Relaxed structures from a DFT study of these cases:
- an O vacancy with added 2 H near the interface of amorphous HfO2 on amorphous In3GaZn2O8
- an O vacancy near the interface of amorphous HfO2 on amorphous In3GaZn2O8

They can include metastable forms and reference structures, such as a clean host or a free molecule. Learned potentials proposed many of the starting structures, and made any amorphous part.

A periodic cell (Ga10H2Hf40In30O159Zn20, charge +4), relaxed in r2SCAN:
261
Lattice="11 0 0 0 11 0 0 0 26.6804" pbc="T T T"
O 4.369 5.73 0.337
In 1.742 9.255 0.261
O 5.073 0.005 0.521
Ga 0.861 4.083 0.733
O 3.486 8.256 0.752
In 9.647 1.835 0.927
O 10.549 5.405 0.933
Zn 5.062 1.871 1.047
O 0.437 7.792 1.162
O 7 5.305 1.447
Zn 6.934 7.407 1.406
O 7.434 9.644 1.482
O 8.879 7.343 1.62
In 9.637 9.393 1.793
O 0.581 2.626 1.905
O 0.727 10.218 1.93
In 1.897 0.966 1.967
O 1.96 5.02 2.035
In 4.879 9.504 1.963
In 3.678 6.499 2.105
Zn 7.234 0.421 2.234
In 8.893 5.272 2.321
O 3.569 2.188 2.404
Zn 5.885 4.099 2.404
Ga 0.769 6.45 2.418
O 9.255 0.411 2.462
O 6.375 2.249 2.542
O 9.136 3.215 2.775
O 5.412 7.603 2.779
O 3.157 10.43 2.966
Zn 3.024 3.793 3.337
O 2.167 7.29 3.382
O 4.604 5.023 3.507
O 5.823 10.685 3.561
O 10.555 5.886 3.684
In 1.583 9.229 3.691
Zn 4.329 0.908 3.763
Zn 7.738 2.435 3.937
In 10.985 3.487 3.936
O 10.307 9.103 3.933
O 0.69 1.383 4.224
O 7.95 5.64 4.259
In 10.008 0.168 4.471
In 5.896 6.522 4.574
In 9.301 7.383 4.679
O 8.059 0.688 4.915
O 1.885 3.866 4.929
O 7.325 8.069 4.988
In 6.681 9.942 5.324
O 3.575 1.443 5.422
O 7.128 3.101 5.689
O 9.866 3.78 5.671
O 1.823 9.169 5.778
Ga 8.12 4.673 5.881
In 1.602 1.503 6.103
O 4.087 6.923 6.098
In 2.67 5.28 6.244
O 6.324 5.466 6.351
O 10.783 0.156 6.509
O 4.779 9.764 6.451
O 9.867 7.91 6.64
Ga 3.349 8.554 6.577
Ga 4.252 0.507 6.845
In 7.714 1.427 6.89
Zn 5.588 3.61 6.912
Zn 0.24 9.238 6.924
O 7.614 10.367 7.197
O 5.638 1.55 7.389
O 3.896 4.279 7.544
O 8.775 5.354 7.522
O 1.079 5.701 7.514
In 10.617 4.183 7.624
Zn 5.548 6.61 7.666
O 2.678 0.434 7.804
O 0.909 2.463 7.904
Ga 8.752 7.167 7.856
O 9.145 2.374 8.037
O 7.057 7.766 8.367
O 2.875 8.2 8.37
In 10.546 0.817 8.488
O 0.331 9.777 8.906
O 6.306 3.739 8.977
Zn 1.657 6.741 9.003
In 6.79 9.855 8.99
Zn 2.152 2.042 9.336
Zn 5.561 1.546 9.394
In 2.724 9.991 9.402
In 8.165 3.372 9.602
In 4.37 4.399 9.602
O 5.279 6.342 9.642
O 7.345 0.966 9.671
O 9.308 7.303 9.661
O 4.856 10.52 9.671
O 10.085 4.371 9.801
O 3.969 2.397 9.889
Ga 10.45 8.836 10.239
O 2.764 5.692 10.267
O 8.765 9.759 10.362
O 10.323 1.152 10.513
In 7.083 6.954 10.511
O 2.213 0.487 10.697
O 0.607 7.34 10.667
Ga 10.101 5.98 10.82
H 8.126 9.291 10.948
O 6.442 8.89 11.005
In 4.005 7.145 11.137
O 1.649 2.961 11.164
In 8.431 0.712 11.407
O 3.284 9.03 11.429
In 10.622 3.014 11.615
Ga 5.062 10.08 11.562
O 8.47 2.877 11.654
O 8.386 5.935 11.737
Zn 0.726 0.357 11.877
In 3.574 1.867 11.909
O 4.12 4.012 12.046
O 10.917 9.556 12.025
In 2.109 4.769 12.079
O 5.455 0.849 12.235
O 10.965 5.098 12.237
O 5.569 6.631 12.468
In 1.431 8.195 12.645
Zn 8.113 4.34 12.94
O 2.718 6.56 13.102
O 8.078 10.642 13.123
O 10.774 1.476 13.194
H 8.134 7.086 13.221
Ga 5.046 5.016 13.253
O 2.569 0.926 13.509
O 5.131 9.725 13.49
O 10.721 7.385 13.71
O 6.476 4.053 13.811
In 9.604 9.194 13.775
Zn 5.911 7.968 13.878
O 1.358 3.92 13.96
O 7.932 7.698 13.973
Hf 6.261 0.364 14.25
Zn 3.35 10.276 14.346
O 9.349 4.357 14.428
Hf 0.011 5.526 14.395
Hf 1.286 2.11 14.636
O 2.238 8.68 14.578
Zn 9.701 0.811 14.866
O 4.309 5.223 14.946
O 5.195 1.911 15.093
O 10.824 10.164 15.184
Hf 3.157 6.952 15.31
O 7.92 0.417 15.492
O 4.957 7.88 15.569
Zn 8.284 6.679 15.686
O 10.613 2.253 15.771
Hf 5.818 3.872 15.793
O 1.497 5.887 15.811
O 5.488 10.594 15.973
O 2.746 10.859 16.146
O 2.503 2.469 16.187
O 10 5.915 16.205
O 7.515 2.822 16.388
O 6.877 5.488 16.373
Hf 9.33 3.787 16.481
Hf 1.222 9.582 16.67
Hf 4.216 1.163 16.806
O 7.648 8.008 16.951
O 2.415 7.882 17.184
Hf 5.77 8.901 17.166
Hf 7.781 0.99 17.415
O 4.647 3.389 17.35
O 10.71 8.212 17.426
O 0.163 4.123 17.584
Hf 0.635 6.382 17.684
O 9.427 10.712 17.715
Hf 2.04 3.327 17.923
O 5.888 1.228 18.219
O 9.281 2.142 18.21
O 8.639 4.679 18.167
Hf 7.038 5.987 18.37
O 5.267 7.365 18.37
Hf 8.982 8.817 18.377
O 4.418 9.899 18.439
O 1.201 10.616 18.412
O 7.146 10.015 18.455
O 3.334 1.828 18.627
O 2.194 5.193 18.703
O 0.905 2.125 19.112
Hf 10.486 0.568 19.241
Hf 5.218 2.947 19.43
O 5.986 4.766 19.361
Hf 3.599 8.155 19.405
Hf 10.064 3.707 19.467
O 10.673 5.868 19.502
O 8.29 7.187 19.476
O 1.501 7.708 19.708
O 9.987 9.467 20.015
Hf 5.866 10.672 20.015
Hf 2.481 0.661 20.086
O 6.849 2.361 20.413
O 4.503 1.03 20.686
O 9.818 1.964 20.697
O 8.695 4.518 20.716
Hf 1.539 5.784 20.661
O 3.632 6.557 20.651
O 2.693 9.706 20.724
O 5.038 9.011 20.852
O 0.619 0.176 20.995
O 0.505 3.991 21.026
O 4.306 3.663 21.129
Hf 9.283 6.364 21.159
Hf 0.688 9.061 21.198
O 7.305 10.613 21.342
O 2.295 1.909 21.702
Hf 7.474 3.425 21.935
O 0.114 6.981 21.862
Hf 0.313 2.135 22.091
O 8.011 7.627 22.08
Hf 4.426 5.477 22.216
O 6.441 5.169 22.384
O 2.275 5.633 22.544
Hf 3.898 9.116 22.603
Hf 4.146 2.134 22.651
Hf 8.206 9.535 22.666
O 1.963 8.557 22.822
O 10.222 9.393 22.8
O 4.205 0.015 23.1
O 8.909 5.419 23.078
O 6.195 2.323 23.208
O 8.889 2.628 23.245
O 4.817 7.36 23.258
O 4.054 4.039 23.617
O 0.606 0.671 23.719
O 0.446 3.249 23.802
Hf 7.283 6.583 23.803
Hf 1.372 6.856 23.845
O 7.293 8.645 24.272
O 8.623 10.93 24.255
Hf 9.736 4.21 24.526
O 3.224 1.823 24.553
Hf 7.524 1.712 24.674
Hf 10.516 10.244 24.693
O 6.14 0.189 24.926
O 10.954 5.9 24.922
O 3.747 9.184 24.856
O 5.775 5.794 24.996
O 2.826 6.293 25.064
Hf 4.137 0.107 25.256
Hf 1.186 1.896 25.261
O 0.597 8.493 25.254
O 8.063 3.511 25.481
O 8.425 6.266 25.513
Hf 3.886 4.307 25.59
Hf 4.507 7.374 25.595
Hf 7.299 9.892 26.076
O 10.863 0.566 26.202
O 10.618 3.136 26.187
O 9.308 9.148 26.232
O 5.332 3.15 26.345
O 2.196 3.504 26.284
Zn 6.798 4.704 26.303
Hf 10.061 7.11 26.36
O 2.402 0.307 26.515
O 6.048 8.297 26.567
O 7.931 0.967 26.651

A periodic cell (Ga10H2Hf40In30O159Zn20, charge +4), relaxed in r2SCAN:
261
Lattice="11 0 0 0 11 0 0 0 26.6804" pbc="T T T"
O 7.92 0.973 -0.001
O 4.355 5.734 0.349
In 1.728 9.252 0.261
O 5.047 0.029 0.538
Ga 0.855 4.081 0.741
O 3.475 8.262 0.762
In 9.656 1.832 0.945
O 10.538 5.402 0.943
Zn 5.061 1.896 1.06
O 0.427 7.795 1.169
Zn 6.927 7.419 1.421
O 6.998 5.316 1.466
O 7.423 9.648 1.485
O 8.873 7.346 1.63
In 9.626 9.392 1.808
In 1.903 0.966 1.946
O 0.579 2.621 1.915
O 0.716 10.223 1.936
O 1.958 5.031 2.028
In 4.875 9.515 1.965
In 3.679 6.511 2.121
Zn 7.227 0.455 2.193
O 3.563 2.197 2.407
Zn 5.882 4.127 2.441
In 8.888 5.28 2.351
Ga 0.766 6.454 2.422
O 9.241 0.409 2.474
O 6.379 2.283 2.558
O 9.14 3.227 2.823
O 5.406 7.617 2.789
O 3.147 10.439 2.976
Zn 3.018 3.805 3.324
O 2.159 7.294 3.395
O 4.599 5.043 3.543
O 5.824 10.721 3.541
O 10.553 5.903 3.694
In 1.573 9.235 3.695
Zn 4.319 0.92 3.768
Zn 7.716 2.462 3.982
In 10.982 3.508 3.97
O 10.307 9.113 3.961
O 0.649 1.41 4.263
O 7.958 5.65 4.306
In 9.978 0.179 4.485
In 5.909 6.561 4.604
In 9.3 7.393 4.707
O 1.889 3.909 4.909
O 7.339 8.119 4.936
O 8.06 0.754 4.961
In 6.696 9.992 5.292
O 3.565 1.435 5.431
O 9.876 3.872 5.72
O 7.151 3.132 5.757
O 1.825 9.197 5.787
Ga 8.128 4.706 5.957
In 1.598 1.408 6.114
O 4.117 6.96 6.055
In 2.707 5.321 6.19
O 6.378 5.535 6.405
O 10.758 0.12 6.528
O 4.805 9.78 6.466
Ga 3.367 8.576 6.565
O 9.854 7.853 6.697
Ga 4.265 0.519 6.861
Zn 5.601 3.637 6.927
Zn 0.233 9.201 6.942
In 7.722 1.444 6.993
O 7.615 10.356 7.151
O 5.626 1.585 7.384
O 1.118 5.735 7.462
In 10.713 4.179 7.617
O 3.964 4.423 7.552
O 8.749 5.311 7.708
Zn 5.51 6.598 7.731
O 2.69 0.411 7.811
O 0.94 2.431 7.886
Ga 8.75 7.165 7.96
O 9.126 2.423 8.161
O 2.921 8.173 8.348
In 10.539 0.829 8.481
O 7.056 7.758 8.459
O 0.42 9.768 8.905
In 6.695 9.829 8.899
O 6.308 3.691 9.026
Zn 1.703 6.731 8.975
Zn 2.168 1.987 9.335
Zn 5.644 1.691 9.401
In 2.703 9.954 9.401
O 7.262 0.79 9.558
In 8.247 3.86 9.566
In 4.374 4.412 9.631
O 5.274 6.369 9.711
O 9.355 7.353 9.749
O 4.813 10.389 9.677
O 10.355 4.393 9.755
O 3.977 2.395 9.868
O 8.893 9.833 10.219
O 2.749 5.673 10.268
Ga 10.528 8.862 10.259
O 10.435 1.121 10.508
O 2.246 0.462 10.717
In 7.048 7.01 10.673
O 0.688 7.358 10.67
H 8.227 9.317 10.712
Ga 10.197 5.979 10.767
O 6.588 9.001 11.14
In 8.466 0.78 11.191
O 1.691 2.946 11.193
O 8.295 5.49 11.25
In 3.967 7.116 11.197
O 8.516 2.851 11.525
O 3.284 9.017 11.479
In 10.653 2.998 11.575
Ga 5.022 10.087 11.559
Zn 0.765 0.325 11.922
In 3.566 1.879 11.901
O 4.137 4.047 12.03
In 2.103 4.772 12.088
O 10.905 9.539 12.081
O 5.415 0.858 12.214
O 10.934 5.099 12.243
H 7.462 9.857 12.35
O 5.62 6.675 12.49
In 1.45 8.198 12.67
Zn 8.12 4.269 12.874
O 7.935 10.564 12.869
O 2.76 6.557 13.096
O 10.783 1.483 13.191
Ga 5.089 5.036 13.236
O 2.549 0.916 13.508
O 5.133 9.763 13.526
O 10.802 7.337 13.731
O 6.479 3.998 13.762
Zn 6.035 8.024 13.939
In 9.622 9.078 13.886
O 1.377 3.935 13.958
O 7.952 7.897 14.092
Hf 6.215 0.42 14.242
Zn 3.336 10.277 14.341
O 9.31 4.343 14.396
Hf 10.993 5.493 14.413
Hf 1.301 2.129 14.634
O 2.252 8.667 14.603
Zn 9.794 0.812 14.852
O 4.347 5.235 14.935
O 5.114 1.908 15.059
O 10.881 10.158 15.168
O 7.989 0.408 15.29
Hf 3.17 6.945 15.325
Zn 8.253 6.713 15.578
O 4.947 7.916 15.573
O 10.625 2.287 15.765
Hf 5.818 3.858 15.759
O 1.499 5.873 15.823
O 5.649 10.672 16.06
O 2.497 2.451 16.202
O 9.965 5.893 16.202
O 2.813 10.824 16.168
O 7.493 2.745 16.317
O 6.941 5.424 16.331
Hf 9.27 3.781 16.462
Hf 1.252 9.561 16.677
Hf 4.237 1.165 16.845
O 7.603 7.902 17.04
O 2.43 7.869 17.204
Hf 5.763 8.883 17.185
Hf 7.756 0.902 17.309
O 4.694 3.343 17.328
O 10.711 8.193 17.405
O 0.114 4.104 17.585
O 9.414 10.663 17.643
Hf 0.604 6.351 17.679
Hf 1.984 3.302 17.928
O 9.212 2.076 18.187
O 8.603 4.628 18.174
O 5.92 1.228 18.259
Hf 7.048 5.989 18.335
O 5.234 7.352 18.375
Hf 8.975 8.779 18.367
O 4.418 9.903 18.442
O 1.191 10.606 18.4
O 7.155 9.992 18.458
O 3.323 1.844 18.643
O 2.164 5.165 18.701
O 0.862 2.096 19.099
Hf 10.445 0.533 19.218
O 5.955 4.787 19.327
Hf 5.225 2.965 19.437
Hf 3.579 8.145 19.404
Hf 10.018 3.666 19.459
O 10.647 5.845 19.5
O 8.288 7.157 19.492
O 1.475 7.695 19.712
O 9.969 9.467 19.993
Hf 5.862 10.678 20.014
Hf 2.463 0.654 20.087
O 6.817 2.395 20.472
O 3.601 6.549 20.649
O 4.486 1.016 20.695
O 9.792 1.93 20.682
O 8.678 4.492 20.723
Hf 1.51 5.766 20.659
O 2.673 9.698 20.721
O 5.021 9.011 20.853
O 0.597 0.163 20.979
O 0.474 3.965 21.016
O 4.281 3.664 21.13
Hf 9.264 6.339 21.163
Hf 0.671 9.051 21.196
O 7.295 10.609 21.348
O 2.273 1.896 21.703
O 0.09 6.968 21.864
Hf 7.46 3.445 21.983
Hf 0.285 2.115 22.083
O 8.011 7.617 22.095
Hf 4.396 5.474 22.217
O 6.41 5.182 22.39
O 2.247 5.621 22.544
Hf 4.133 2.13 22.648
Hf 3.883 9.116 22.601
Hf 8.188 9.529 22.674
O 1.945 8.551 22.82
O 10.204 9.393 22.797
O 4.202 0.011 23.108
O 8.869 5.382 23.085
O 6.176 2.329 23.244
O 8.882 2.605 23.266
O 4.788 7.36 23.264
O 4.033 4.037 23.621
O 0.592 0.661 23.716
O 0.431 3.237 23.798
Hf 7.263 6.58 23.813
Hf 1.357 6.85 23.846
O 7.269 8.64 24.277
O 8.605 10.917 24.274
Hf 9.729 4.197 24.535
O 3.208 1.815 24.55
Hf 7.51 1.71 24.696
Hf 10.504 10.239 24.695
O 6.132 0.183 24.946
O 10.936 5.895 24.921
O 3.726 9.186 24.866
O 5.757 5.796 25.008
O 2.81 6.292 25.069
Hf 4.127 0.108 25.263
Hf 1.175 1.894 25.255
O 0.583 8.486 25.257
O 8.05 3.515 25.491
O 8.409 6.276 25.52
Hf 3.876 4.312 25.595
Hf 4.489 7.378 25.604
Hf 7.296 9.881 26.078
O 10.85 0.565 26.2
O 10.611 3.134 26.195
O 9.301 9.143 26.24
O 5.327 3.154 26.341
O 2.188 3.498 26.287
Zn 6.788 4.71 26.321
Hf 10.049 7.105 26.369
O 2.386 0.304 26.516
O 6.033 8.302 26.575

A periodic cell (Ga10H2Hf40In30O159Zn20, charge +4), relaxed in r2SCAN:
261
Lattice="11 0 0 0 11 0 0 0 26.6804" pbc="T T T"
O 4.368 5.745 0.334
In 1.741 9.26 0.26
O 5.071 0.021 0.512
Ga 0.862 4.087 0.742
O 3.491 8.27 0.744
In 9.656 1.84 0.938
O 10.547 5.41 0.925
Zn 5.082 1.885 1.054
O 0.438 7.799 1.156
O 7.016 5.32 1.438
Zn 6.933 7.414 1.408
O 7.431 9.665 1.482
O 8.881 7.357 1.595
In 9.639 9.4 1.795
In 1.916 0.975 1.94
O 0.595 2.622 1.91
O 0.727 10.232 1.92
O 1.968 5.042 2.012
In 4.888 9.523 1.959
In 3.687 6.515 2.11
Zn 7.244 0.438 2.259
In 8.904 5.293 2.332
O 3.583 2.201 2.401
Zn 5.898 4.127 2.411
Ga 0.777 6.461 2.419
O 9.262 0.414 2.46
O 6.417 2.286 2.506
O 9.167 3.237 2.779
O 5.418 7.624 2.773
O 3.154 10.44 2.951
Zn 3.038 3.811 3.329
O 2.171 7.311 3.371
O 4.62 5.045 3.502
O 5.812 10.727 3.548
O 10.555 5.918 3.686
In 1.58 9.245 3.685
Zn 4.292 0.912 3.781
Zn 7.749 2.492 3.926
O 10.315 9.112 3.933
In 0 3.486 3.974
O 0.666 1.393 4.283
O 7.958 5.663 4.264
In 9.99 0.169 4.485
In 5.898 6.558 4.59
In 9.308 7.401 4.701
O 8.05 0.74 4.887
O 1.889 3.963 4.878
O 7.342 8.115 4.94
In 6.68 9.974 5.307
O 3.512 1.458 5.422
O 7.111 3.166 5.668
O 9.857 3.769 5.697
O 1.849 9.188 5.772
Ga 8.142 4.715 5.899
O 4.099 6.94 6.027
In 1.551 1.367 6.183
In 2.658 5.316 6.236
O 6.377 5.553 6.383
O 4.775 9.804 6.37
O 10.744 0.07 6.533
Ga 3.392 8.565 6.546
O 9.853 7.918 6.674
Ga 4.277 0.54 6.81
In 7.693 1.496 6.853
Zn 5.614 3.691 6.935
Zn 0.289 9.172 6.934
O 7.559 10.449 7.166
O 5.62 1.621 7.384
O 8.815 5.362 7.543
O 1.069 5.667 7.537
O 3.952 4.431 7.557
In 10.615 4.114 7.669
Zn 5.539 6.628 7.723
O 2.742 0.413 7.82
O 0.863 2.372 7.936
Ga 8.746 7.16 7.896
O 9.132 2.325 8.076
O 2.995 8.142 8.347
O 7.068 7.808 8.413
In 10.385 0.613 8.534
O 0.569 9.69 8.891
O 6.334 3.83 8.956
Zn 1.688 6.745 8.983
In 6.998 9.896 9.054
Zn 5.492 1.469 9.371
Zn 2.111 1.987 9.352
In 2.777 9.951 9.375
In 4.409 4.41 9.615
In 8.126 3.301 9.652
O 5.333 6.38 9.719
O 9.28 7.342 9.727
O 4.95 10.45 9.667
O 7.303 1.085 9.755
O 10.049 4.366 9.843
O 9.055 10.084 9.777
O 3.951 2.412 9.859
Ga 10.454 8.876 10.164
O 2.779 5.689 10.261
O 10.494 1.221 10.523
In 7.129 7.055 10.582
O 2.307 0.446 10.722
O 0.611 7.346 10.653
Ga 10.095 5.989 10.841
O 1.685 2.942 11.216
In 4.008 7.123 11.162
O 6.639 9.032 11.179
In 8.62 0.634 11.276
O 3.338 9.026 11.442
In 10.645 3.037 11.631
Ga 5.066 10.091 11.557
O 8.513 2.798 11.706
O 8.396 5.946 11.798
Zn 0.803 0.344 11.887
In 3.579 1.887 11.891
O 4.159 4.039 12.03
O 10.864 9.561 12.002
In 2.133 4.773 12.069
O 10.993 5.104 12.245
H 7.515 9.7 12.238
O 5.423 0.856 12.252
O 5.593 6.677 12.508
In 1.423 8.181 12.588
Zn 8.122 4.301 12.935
O 8.019 10.356 12.862
O 2.732 6.563 13.087
O 10.805 1.442 13.209
Ga 5.08 5.037 13.245
H 8.14 7.063 13.238
O 2.578 0.925 13.508
O 5.15 9.762 13.54
O 10.762 7.351 13.705
O 6.478 4.03 13.809
In 9.663 9.12 13.811
Zn 5.918 7.99 13.926
O 1.395 3.93 13.965
O 7.953 7.685 13.994
Hf 6.201 0.446 14.24
Zn 3.324 10.269 14.313
O 9.367 4.315 14.424
Hf 0.021 5.496 14.399
O 2.226 8.673 14.537
Hf 1.328 2.123 14.632
Zn 9.807 0.818 14.864
O 4.319 5.242 14.935
O 5.11 1.917 15.084
O 10.848 10.138 15.176
O 7.986 0.44 15.251
Hf 3.145 6.959 15.292
O 4.926 7.926 15.585
Zn 8.277 6.653 15.7
O 10.665 2.256 15.791
Hf 5.795 3.877 15.788
O 1.502 5.88 15.815
O 5.662 10.684 16.06
O 2.813 10.812 16.149
O 2.513 2.444 16.208
O 9.992 5.894 16.199
O 7.495 2.778 16.317
O 6.849 5.482 16.375
Hf 9.317 3.752 16.47
Hf 1.242 9.568 16.677
Hf 4.224 1.151 16.854
O 7.635 8.001 16.939
O 2.415 7.881 17.172
Hf 5.764 8.904 17.183
Hf 7.748 0.924 17.291
O 4.669 3.37 17.359
O 10.71 8.203 17.407
O 0.137 4.113 17.588
O 9.404 10.692 17.632
Hf 0.624 6.371 17.684
Hf 2.01 3.314 17.929
O 8.607 4.653 18.14
O 9.217 2.101 18.168
O 5.923 1.241 18.25
Hf 7.022 5.983 18.376
O 5.267 7.375 18.389
Hf 8.976 8.803 18.357
O 4.415 9.925 18.427
O 1.183 10.62 18.387
O 7.151 10.003 18.461
O 3.324 1.835 18.643
O 2.177 5.181 18.7
O 0.875 2.111 19.098
Hf 10.448 0.557 19.208
O 5.96 4.785 19.378
Hf 3.592 8.167 19.418
Hf 5.217 2.958 19.452
Hf 10.024 3.691 19.454
O 10.653 5.864 19.488
O 8.285 7.183 19.464
O 1.489 7.708 19.696
O 9.974 9.488 19.978
Hf 5.872 10.698 20.018
Hf 2.459 0.674 20.101
O 6.824 2.389 20.463
O 3.613 6.566 20.646
O 4.49 1.037 20.692
O 9.79 1.955 20.665
O 8.661 4.521 20.687
Hf 1.52 5.781 20.658
O 2.673 9.715 20.714
O 5.022 9.032 20.845
O 0.591 0.179 20.973
O 0.467 3.988 21.012
O 4.269 3.675 21.129
Hf 9.272 6.356 21.153
Hf 0.672 9.065 21.191
O 7.301 10.622 21.347
O 2.268 1.913 21.708
O 0.1 6.985 21.846
Hf 7.473 3.453 21.97
Hf 0.274 2.131 22.088
O 8.014 7.627 22.076
Hf 4.408 5.488 22.22
O 6.42 5.186 22.386
O 2.255 5.635 22.537
Hf 3.887 9.128 22.607
Hf 4.137 2.147 22.653
Hf 8.197 9.537 22.669
O 1.95 8.565 22.809
O 10.215 9.396 22.785
O 4.201 0.027 23.096
O 8.888 5.39 23.056
O 6.186 2.342 23.223
O 8.906 2.616 23.239
O 4.798 7.371 23.249
O 4.043 4.052 23.621
O 0.593 0.677 23.705
O 0.442 3.255 23.794
Hf 7.278 6.587 23.805
Hf 1.37 6.865 23.847
O 8.623 10.927 24.247
O 7.283 8.646 24.267
O 3.216 1.829 24.546
Hf 9.737 4.217 24.53
Hf 7.528 1.711 24.673
Hf 10.514 10.248 24.69
O 3.743 9.195 24.849
O 6.142 0.192 24.919
O 10.951 5.906 24.909
O 5.773 5.811 24.996
O 2.823 6.306 25.059
O 0.596 8.498 25.247
Hf 4.137 0.118 25.255
Hf 1.18 1.905 25.25
O 8.05 3.525 25.455
O 8.434 6.267 25.491
Hf 3.878 4.32 25.597
Hf 4.506 7.388 25.6
Hf 7.301 9.903 26.08
O 10.863 0.571 26.19
O 10.613 3.141 26.187
O 9.306 9.156 26.224
O 5.325 3.161 26.338
O 2.189 3.507 26.279
Zn 6.79 4.704 26.304
Hf 10.06 7.118 26.361
O 2.4 0.312 26.504
O 7.943 0.979 26.637
O 6.051 8.309 26.564
